Relaxed point defects in AgNa3Te4Ba4F4 (P-42m)

Each is one defect in a periodic cell, named by the atoms that it adds and removes. Nearby atoms may have rearranged, and its site needn't be the most stable one. Unless it was free, the lattice is the bulk crystal's, which may come from another functional.

K in place of one Ba atom (Ag4Ba15F16KNa12Te16, charge -1), relaxed in r2SCAN+rVV10:
64
Lattice="-13.0248 0 0 0 -13.0248 0 -6.5124 -6.5124 9.9271" pbc="T T T"
Na -9.761 -13.025 0.008
Na -3.26 -13.013 0.003
Na -13.024 -9.758 0.007
Na -9.765 -9.766 0.009
Na -6.508 -9.775 0.001
Na -3.264 -9.766 -0.001
Na -9.777 -6.51 0.002
Na -13.014 -3.26 0.002
Na -9.765 -3.262 0
Te -11.444 -11.442 1.908
Te -4.927 -11.432 1.931
Te -8.087 -8.088 1.906
Te -1.595 -8.074 1.882
Te -11.429 -4.924 1.928
Te -4.93 -4.931 1.892
Te -8.074 -1.592 1.888
Te -1.591 -1.591 1.882
Ba -4.887 -14.652 3.598
Ba -14.616 -11.4 3.645
Ba -8.158 -11.4 3.648
Ba -4.889 -8.125 3.602
Ba -14.653 -4.888 3.593
Ba -8.128 -4.885 3.597
Ba -11.398 -14.615 3.651
Ba -11.403 -8.157 3.651
F -13.099 -13.097 4.912
F -9.684 -13.097 4.915
F -13.101 -9.686 4.914
F -9.687 -9.689 4.913
F -6.51 -16.281 4.966
F -6.495 -13.035 4.967
F -3.266 -13.033 4.963
F -6.493 -9.756 4.969
F -3.263 -9.754 4.966
F -13.036 -6.494 4.964
F -9.755 -6.493 4.97
F -6.51 -6.507 4.965
F -3.257 -6.506 4.965
F -13.036 -3.266 4.963
F -9.755 -3.267 4.968
F -3.256 -3.258 4.962
Ba -14.637 -14.633 6.338
Ba -8.141 -14.636 6.337
K -11.403 -11.401 6.257
Ba -4.884 -11.403 6.326
Ba -14.636 -8.135 6.337
Ba -8.138 -8.139 6.33
Ba -11.406 -4.884 6.326
Ba -4.889 -4.887 6.325
Te -14.613 -17.949 8.02
Te -8.089 -17.944 8.021
Te -17.947 -14.615 8.019
Te -11.442 -14.62 8.001
Te -14.623 -11.443 8.005
Te -8.07 -11.442 8.002
Te -17.95 -8.093 8.021
Te -11.444 -8.068 8.003
Ag -13.048 -13.045 9.883
Na -9.793 -13.009 9.873
Ag -6.519 -12.996 9.913
Na -13.01 -9.787 9.874
Na -9.777 -9.777 9.862
Ag -13 -6.516 9.915
Ag -6.51 -6.506 9.919
